Relaxed crystal structures

SnGeS2 (Pmn21), relaxed in r2SCAN+rVV10:
{"group": "Pmn2_1", "cell": {"a": 3.787, "b": 10.806, "c": 4.441}, "sites": [["Sn", "2a", 0, 0.8618, 0.122], ["S", "2a", 0, 0.1024, 0.0183], ["Ge", "2a", 0, 0.3783, 0.3642], ["S", "2a", 0, 0.5947, 0.5145]]}

SnAs2S (Pmn21), relaxed in r2SCAN+rVV10:
{"group": "Pmn2_1", "cell": {"a": 3.772, "b": 11.228, "c": 4.539}, "sites": [["Sn", "2a", 0, 0.8683, 0.128], ["S", "2a", 0, 0.0977, 0.0166], ["As", "2a", 0, 0.3938, 0.409], ["As", "2a", 0, 0.6071, 0.5464]]}

SnAsPS (Pmn21), relaxed in r2SCAN+rVV10:
{"group": "Pmn2_1", "cell": {"a": 3.664, "b": 11.056, "c": 4.541}, "sites": [["Sn", "2a", 0, 0.8649, 0.122], ["S", "2a", 0, 0.0997, 0.0147], ["As", "2a", 0, 0.3954, 0.3608], ["P", "2a", 0, 0.5997, 0.5181]]}

SnAs2S (P21/m), relaxed in r2SCAN+rVV10:
{"group": "P2_1/m", "cell": {"a": 22.351, "b": 3.774, "c": 4.552, "beta": 90.43}, "sites": [["Sn", "2e", 0.0595, 0.25, 0.139], ["S", "2e", 0.0756, 0.75, 0.5274], ["S", "2e", 0.1753, 0.25, 0.0315], ["Sn", "2e", 0.1916, 0.75, 0.6453], ["As", "2e", 0.3223, 0.25, 0.4233], ["As", "2e", 0.3226, 0.75, 0.0613], ["As", "2e", 0.4294, 0.25, 0.5642], ["As", "2e", 0.4293, 0.75, 0.9256]]}

SnAs2S (Pm), relaxed in r2SCAN+rVV10:
{"group": "Pm", "cell": {"a": 9.788, "b": 3.665, "c": 6.099, "beta": 102.28}, "sites": [["Sn", "1a", 0.125, 0, 0.219], ["S", "1a", 0.0875, 0, 0.6404], ["Sn", "1b", 0.9018, 0.5, 0.6404], ["S", "1b", 0.9405, 0.5, 0.0905], ["As", "1a", 0.4386, 0, -0.0044], ["As", "1b", 0.4436, 0.5, 0.5061], ["As", "1a", 0.5875, 0, 0.7161], ["As", "1b", 0.5803, 0.5, 0.2105]]}

HgSn2S5 (P21/m), relaxed in r2SCAN+rVV10:
{"group": "P2_1/m", "cell": {"a": 17.056, "b": 3.716, "c": 5.831, "beta": 100.63}, "sites": [["Sn", "2e", 0.0943, 0.25, 0.0475], ["Sn", "2e", 0.283, 0.75, 0.1381], ["Hg", "2e", 0.4719, 0.25, 0.2584], ["S", "2e", 0.0303, 0.75, 0.7658], ["S", "2e", 0.2183, 0.25, 0.8592], ["S", "2e", 0.4098, 0.75, 0.9537], ["S", "2e", 0.159, 0.75, 0.3283], ["S", "2e", 0.3464, 0.25, 0.4275]]}

Sc2Sn3S7 (C2/m), relaxed in r2SCAN+rVV10:
{"group": "C2/m", "cell": {"a": 18.386, "b": 3.697, "c": 8.893, "beta": 93.97}, "sites": [["Sn", "2a", 0, 0, 0], ["Sn", "4i", 0.1974, 0, 0.3202], ["Sc", "4i", 0.5571, 0, 0.6748], ["S", "4i", 0.1117, 0, 0.8415], ["S", "4i", 0.5574, 0, 0.1712], ["S", "4i", 0.6718, 0, 0.5156], ["S", "2c", 0, 0, 0.5]]}

SnAs2S (Pmn21), relaxed in rev-vdW-DF2:
{"group": "Pmn2_1", "cell": {"a": 3.856, "b": 11.184, "c": 4.42}, "sites": [["Sn", "2a", 0, 0.8678, 0.118], ["S", "2a", 0, 0.1022, 0.0272], ["As", "2a", 0, 0.3901, 0.4092], ["As", "2a", 0, 0.6073, 0.5345]]}
